Relaxed structures from a DFT study of SiHCl3 adsorbed on β-Si3N4(0001) with 6.0 OH and 6.0 NH per nm²

They can include metastable forms and reference structures, such as a clean host or a free molecule. Learned potentials proposed many of the starting structures, and made any amorphous part.

A slab (Cl3H37N60O9Si46), relaxed in r2SCAN+rVV10 with the first 60 atoms held:
155
Lattice="13.1581 0 0 -6.5791 11.3953 0 0 0 29" pbc="T T F"
H 10.907 0.976 5
H 6.859 1.361 5
H 1.971 1.461 5
H 4.328 4.775 5
H 0.28 5.159 5
H 8.55 5.26 5
H -2.251 8.573 5
H 6.859 8.957 5
H 1.971 9.058 5
H 4.546 1.866 5.36
H -0.657 2.727 5.36
H 9.268 3.005 5.359
H -2.033 5.664 5.36
H 5.922 6.525 5.36
H 2.689 6.803 5.359
H 4.546 9.463 5.36
H -0.657 10.323 5.36
H -3.89 10.602 5.359
N 8.772 0 6.197
Si 10.487 0.212 6.197
Si 7.731 1.379 6.197
Si 1.52 2.207 6.197
N -0.203 2.392 6.197
N 4.609 2.426 6.197
N 8.752 2.779 6.197
N 2.193 3.798 6.197
Si 3.908 4.011 6.197
Si 1.152 5.177 6.197
Si 8.099 6.006 6.197
N -1.97 6.225 6.197
N 6.376 6.191 6.197
N 2.173 6.577 6.197
N -4.386 7.597 6.197
Si -2.672 7.809 6.197
Si 7.731 8.975 6.197
Si 1.52 9.804 6.197
N -0.203 9.989 6.197
N 4.609 10.023 6.197
N -4.406 10.375 6.197
N 4.386 0 7.649
N 10.985 1.02 7.649
N 1.97 1.372 7.649
N 6.782 1.406 7.649
Si 5.059 1.591 7.649
Si -1.152 2.42 7.649
Si 9.251 3.586 7.649
N -2.193 3.799 7.649
N 4.406 4.818 7.649
N 0.203 5.205 7.649
N 8.549 5.171 7.649
Si -1.52 5.389 7.649
Si 5.427 6.218 7.649
Si 2.672 7.384 7.649
N 4.386 7.597 7.649
N -2.173 8.617 7.649
N 1.97 8.969 7.649
N 6.782 9.003 7.649
Si 5.059 9.188 7.649
Si -1.152 10.017 7.649
Si -3.908 11.183 7.649
N 8.772 0 9.119
Si 10.492 0.198 9.098
Si 7.74 1.39 9.098
Si 1.505 2.209 9.098
N -0.221 2.397 9.099
N 4.614 2.409 9.101
N 8.765 2.791 9.099
N 2.193 3.799 9.119
Si 3.913 3.997 9.098
Si 1.161 5.189 9.098
Si 8.083 6.008 9.098
N -1.966 6.208 9.099
N 6.358 6.196 9.1
N 2.187 6.59 9.1
N -4.386 7.597 9.119
Si -2.666 7.796 9.098
Si 7.74 8.988 9.098
Si 1.505 9.806 9.098
N -0.221 9.994 9.101
N 4.614 10.005 9.1
N -4.393 10.389 9.1
N 10.995 0.995 10.548
N 1.943 1.377 10.55
N 6.8 1.427 10.55
N 4.414 4.795 10.548
N 0.22 5.227 10.548
N 8.522 5.174 10.548
N -2.164 8.591 10.55
N 1.945 8.973 10.548
N 6.798 9.022 10.549
Si 5.079 1.588 10.565
Si -1.166 2.405 10.561
Si 9.245 3.606 10.561
Si -1.5 5.385 10.561
Si 5.414 6.204 10.564
Si 2.665 7.403 10.564
Si 5.078 9.184 10.564
Si -1.164 10.001 10.565
Si -3.915 11.202 10.565
N 4.386 0 10.666
N -2.193 3.799 10.658
N 4.386 7.597 10.664
Si 10.471 0.223 12.016
Si 7.736 1.36 12.014
Si 1.533 2.22 12.014
N -0.17 2.422 11.966
N 4.572 2.452 11.966
N 8.761 2.734 11.966
Si 3.889 4.024 12.017
Si 1.15 5.158 12.016
Si 8.116 6.014 12.016
N -2.012 6.24 11.966
N 6.413 6.214 11.969
N 2.175 6.533 11.969
Si -2.689 7.815 12.014
Si 7.729 8.953 12.017
Si 1.54 9.813 12.017
N -0.162 10.009 11.967
N 4.57 10.043 11.969
N -4.409 10.33 11.967
N 8.773 0 12.142
N 2.192 3.799 12.142
N -4.386 7.596 12.142
H 4.133 1.832 12.646
H 9.528 2.647 12.632
H -0.477 3.13 12.632
H -2.472 5.619 12.632
H 2.943 6.444 12.635
H 6.105 6.923 12.636
H 4.11 9.423 12.636
H -3.652 10.259 12.645
H -0.48 10.7 12.645
H 1.814 0.448 13.275
O 10.922 1.093 13.321
O 6.766 1.337 13.328
O 2.037 1.392 13.327
H 11.841 1.398 13.261
H 6.063 2.003 13.279
H 8.449 4.24 13.26
O 4.338 4.895 13.322
O 0.171 5.114 13.321
H 5.258 5.196 13.264
O 8.643 5.188 13.321
H -0.552 5.758 13.261
H 1.871 8.041 13.262
O -2.224 8.665 13.327
H -1.296 8.944 13.275
O 6.75 8.906 13.322
O 2.07 8.989 13.321
H 6.029 9.553 13.264
H -2.193 11.394 13.734
Si 4.381 0.004 15.201
Cl 4.5 1.927 15.833
Cl -3.925 10.548 15.838
Cl -0.599 10.336 15.853

A slab (Cl3H37N60O9Si46), relaxed in r2SCAN+rVV10 with the first 60 atoms held:
155
Lattice="13.1581 0 0 -6.5791 11.3953 0 0 0 29" pbc="T T F"
H 10.907 0.976 5
H 6.859 1.361 5
H 1.971 1.461 5
H 4.328 4.775 5
H 0.28 5.159 5
H 8.55 5.26 5
H -2.251 8.573 5
H 6.859 8.957 5
H 1.971 9.058 5
H 4.546 1.866 5.36
H -0.657 2.727 5.36
H 9.268 3.005 5.359
H -2.033 5.664 5.36
H 5.922 6.525 5.36
H 2.689 6.803 5.359
H 4.546 9.463 5.36
H -0.657 10.323 5.36
H -3.89 10.602 5.359
N 8.772 0 6.197
Si 10.487 0.212 6.197
Si 7.731 1.379 6.197
Si 1.52 2.207 6.197
N -0.203 2.392 6.197
N 4.609 2.426 6.197
N 8.752 2.779 6.197
N 2.193 3.798 6.197
Si 3.908 4.011 6.197
Si 1.152 5.177 6.197
Si 8.099 6.006 6.197
N -1.97 6.225 6.197
N 6.376 6.191 6.197
N 2.173 6.577 6.197
N -4.386 7.597 6.197
Si -2.672 7.809 6.197
Si 7.731 8.975 6.197
Si 1.52 9.804 6.197
N -0.203 9.989 6.197
N 4.609 10.023 6.197
N -4.406 10.375 6.197
N 4.386 0 7.649
N 10.985 1.02 7.649
N 1.97 1.372 7.649
N 6.782 1.406 7.649
Si 5.059 1.591 7.649
Si -1.152 2.42 7.649
Si 9.251 3.586 7.649
N -2.193 3.799 7.649
N 4.406 4.818 7.649
N 0.203 5.205 7.649
N 8.549 5.171 7.649
Si -1.52 5.389 7.649
Si 5.427 6.218 7.649
Si 2.672 7.384 7.649
N 4.386 7.597 7.649
N -2.173 8.617 7.649
N 1.97 8.969 7.649
N 6.782 9.003 7.649
Si 5.059 9.188 7.649
Si -1.152 10.017 7.649
Si -3.908 11.183 7.649
N 8.772 0 9.119
Si 10.492 0.198 9.098
Si 7.74 1.39 9.098
Si 1.505 2.209 9.098
N -0.221 2.397 9.099
N 4.614 2.408 9.101
N 8.766 2.791 9.099
N 2.193 3.799 9.119
Si 3.913 3.996 9.099
Si 1.161 5.189 9.098
Si 8.083 6.008 9.098
N -1.966 6.207 9.099
N 6.357 6.195 9.1
N 2.187 6.59 9.1
N -4.386 7.597 9.119
Si -2.666 7.796 9.098
Si 7.74 8.988 9.098
Si 1.504 9.806 9.098
N -0.221 9.994 9.101
N 4.614 10.005 9.1
N -4.393 10.389 9.101
N 10.996 0.994 10.549
N 1.942 1.377 10.549
N 6.8 1.428 10.549
N 0.22 5.228 10.549
N 8.52 5.174 10.549
N -2.164 8.591 10.549
N 1.944 8.973 10.55
Si 5.079 1.587 10.565
Si -1.165 2.405 10.562
Si 9.244 3.605 10.562
N 4.415 4.793 10.55
Si -1.501 5.385 10.562
Si 5.414 6.203 10.564
Si 2.665 7.404 10.564
N 6.799 9.023 10.55
Si 5.079 9.184 10.564
Si -1.165 10.001 10.565
Si -3.914 11.202 10.565
N 4.386 0 10.664
N -2.193 3.798 10.66
N 4.386 7.597 10.664
Si 10.471 0.222 12.016
Si 7.733 1.359 12.014
Si 1.535 2.219 12.014
N -0.169 2.421 11.967
N 4.568 2.446 11.967
N 8.76 2.734 11.967
Si 3.89 4.019 12.017
Si 1.151 5.159 12.016
Si 8.115 6.014 12.016
N -2.013 6.24 11.967
N 6.411 6.215 11.971
N 2.177 6.534 11.971
Si -2.689 7.817 12.014
Si 7.732 8.956 12.017
Si 1.536 9.815 12.017
N -0.166 10.014 11.968
N 4.57 10.041 11.971
N -4.403 10.33 11.967
N 8.774 0 12.142
N 2.192 3.8 12.142
N 8.771 7.595 12.142
H 9.529 2.642 12.631
H -0.474 3.133 12.631
H -2.477 5.62 12.631
H 2.947 6.441 12.633
H 6.106 6.929 12.634
H 4.104 9.421 12.634
H -3.648 10.258 12.649
H -0.481 10.703 12.65
H 4.13 1.828 12.65
H 11.844 1.402 13.247
H 8.45 4.235 13.247
H -0.557 5.759 13.248
H 1.851 0.455 13.297
O 10.927 1.091 13.32
O 6.768 1.319 13.326
O 2.051 1.402 13.326
H 6.048 1.967 13.299
O 4.346 4.885 13.324
O 0.17 5.12 13.32
H 5.263 5.195 13.25
O 8.639 5.184 13.32
H 1.868 8.038 13.25
O -2.241 8.672 13.326
O 6.754 8.917 13.324
H -1.32 8.973 13.297
O 2.058 8.987 13.323
H 6.027 9.557 13.25
Cl 4.42 1.914 15.669
Cl -0.548 10.399 15.673
Cl -3.873 10.459 15.671
Si -2.194 11.39 16.337
H -2.195 11.391 17.802

A slab (Cl3H37N60O9Si46), relaxed in r2SCAN+rVV10 with the first 60 atoms held:
155
Lattice="13.1581 0 0 -6.5791 11.3953 0 0 0 29" pbc="T T F"
H 10.907 0.976 5
H 6.859 1.361 5
H 1.971 1.461 5
H 4.328 4.775 5
H 0.28 5.159 5
H 8.55 5.26 5
H -2.251 8.573 5
H 6.859 8.957 5
H 1.971 9.058 5
H 4.546 1.866 5.36
H -0.657 2.727 5.36
H 9.268 3.005 5.359
H -2.033 5.664 5.36
H 5.922 6.525 5.36
H 2.689 6.803 5.359
H 4.546 9.463 5.36
H -0.657 10.323 5.36
H -3.89 10.602 5.359
N 8.772 0 6.197
Si 10.487 0.212 6.197
Si 7.731 1.379 6.197
Si 1.52 2.207 6.197
N -0.203 2.392 6.197
N 4.609 2.426 6.197
N 8.752 2.779 6.197
N 2.193 3.798 6.197
Si 3.908 4.011 6.197
Si 1.152 5.177 6.197
Si 8.099 6.006 6.197
N -1.97 6.225 6.197
N 6.376 6.191 6.197
N 2.173 6.577 6.197
N -4.386 7.597 6.197
Si -2.672 7.809 6.197
Si 7.731 8.975 6.197
Si 1.52 9.804 6.197
N -0.203 9.989 6.197
N 4.609 10.023 6.197
N -4.406 10.375 6.197
N 4.386 0 7.649
N 10.985 1.02 7.649
N 1.97 1.372 7.649
N 6.782 1.406 7.649
Si 5.059 1.591 7.649
Si -1.152 2.42 7.649
Si 9.251 3.586 7.649
N -2.193 3.799 7.649
N 4.406 4.818 7.649
N 0.203 5.205 7.649
N 8.549 5.171 7.649
Si -1.52 5.389 7.649
Si 5.427 6.218 7.649
Si 2.672 7.384 7.649
N 4.386 7.597 7.649
N -2.173 8.617 7.649
N 1.97 8.969 7.649
N 6.782 9.003 7.649
Si 5.059 9.188 7.649
Si -1.152 10.017 7.649
Si -3.908 11.183 7.649
N 8.772 0 9.12
Si 10.492 0.198 9.098
Si 7.74 1.39 9.098
Si 1.505 2.209 9.099
N -0.221 2.396 9.1
N 4.614 2.408 9.101
N 8.766 2.79 9.099
N 2.193 3.798 9.118
Si 3.913 3.996 9.098
Si 1.161 5.189 9.098
Si 8.083 6.008 9.098
N -1.966 6.207 9.099
N 6.358 6.196 9.1
N 2.186 6.59 9.1
N -4.386 7.597 9.119
Si -2.666 7.795 9.098
Si 7.74 8.988 9.098
Si 1.504 9.806 9.099
N -0.222 9.995 9.101
N 4.613 10.005 9.1
N -4.392 10.389 9.101
N 10.996 0.993 10.55
N 6.799 1.429 10.549
N 4.414 4.794 10.547
N 0.22 5.226 10.548
N 8.521 5.173 10.548
N -2.164 8.591 10.549
N 6.799 9.025 10.55
N 1.944 1.377 10.551
Si 5.078 1.589 10.567
Si -1.163 2.403 10.564
Si 9.246 3.605 10.561
Si -1.5 5.383 10.561
Si 5.413 6.204 10.563
Si 2.663 7.404 10.565
N 1.942 8.974 10.551
Si 5.079 9.184 10.564
Si -1.165 10.002 10.566
Si -3.914 11.202 10.566
N 4.386 0.001 10.665
N -2.192 3.796 10.659
N 4.385 7.597 10.664
Si 10.471 0.222 12.017
Si 7.736 1.36 12.011
Si 1.538 2.217 12.018
N -0.166 2.416 11.97
N 4.572 2.452 11.972
N 8.762 2.733 11.965
Si 3.888 4.025 12.015
Si 1.15 5.158 12.015
Si 8.114 6.013 12.015
N -2.014 6.237 11.965
N 6.412 6.216 11.968
N 2.173 6.535 11.97
Si -2.69 7.812 12.012
Si 7.732 8.955 12.016
Si 1.534 9.815 12.018
N -0.168 10.014 11.971
N 4.569 10.041 11.971
N -4.401 10.329 11.971
N 8.773 0 12.144
N 2.192 3.801 12.139
N 8.77 7.594 12.138
H 9.531 2.643 12.63
H -0.472 3.128 12.634
H -2.475 5.617 12.631
H 2.943 6.442 12.634
H 6.107 6.928 12.632
H 4.106 9.42 12.635
H -3.636 10.249 12.641
H 4.127 1.834 12.652
H -0.49 10.702 12.653
H 1.875 0.453 13.284
O 10.923 1.091 13.322
O 6.762 1.338 13.321
O 2.066 1.402 13.328
H 11.841 1.398 13.257
H 6.04 1.986 13.253
H 8.444 4.237 13.254
O 4.331 4.916 13.309
O 0.17 5.114 13.32
H 5.254 5.209 13.252
O 8.64 5.185 13.32
H -0.555 5.756 13.256
H 1.868 8.041 13.261
O -2.239 8.665 13.324
O 6.753 8.91 13.321
H -1.32 8.972 13.278
O 2.061 8.99 13.325
H 6.029 9.554 13.259
Cl -1.841 10.958 15.348
Cl 5.073 2.84 15.693
H 7.185 0.9 16.117
Si 5.746 1.032 16.344
Cl 5.355 0.857 18.328
